Relaxed structures from a DFT study of a free-standing (11-20) film of 5 cation layers cut from wurtzite (P63mc) AlN; bare

They can include metastable forms, forms that only their symmetry keeps from distorting, and reference structures, such as a clean host or a free molecule. Many lattices were held, and may come from another functional. Learned potentials proposed many of the starting structures, and made any amorphous part.

A film (10 Al and 10 N atoms), relaxed in r2SCAN+rVV10:
20
Lattice="4.9695 0 0 0 5.3723 0 0 0 20.2" pbc="T T F"
N 1.86 1.785 7.009
N 4.345 3.584 7.009
Al 0.093 1.949 7.18
Al 2.578 3.421 7.18
Al 2.474 0.881 8.504
N 4.37 0.897 8.54
N 1.885 4.473 8.54
Al 4.959 4.489 8.504
N 1.902 1.77 10.1
Al 4.968 1.798 10.1
Al 2.484 3.572 10.1
N 4.387 3.6 10.1
Al 2.474 0.881 11.695
N 4.37 0.896 11.66
N 1.885 4.473 11.66
Al 4.959 4.489 11.695
Al 0.093 1.949 13.02
Al 2.578 3.421 13.021
N 1.86 1.786 13.191
N 4.346 3.585 13.191
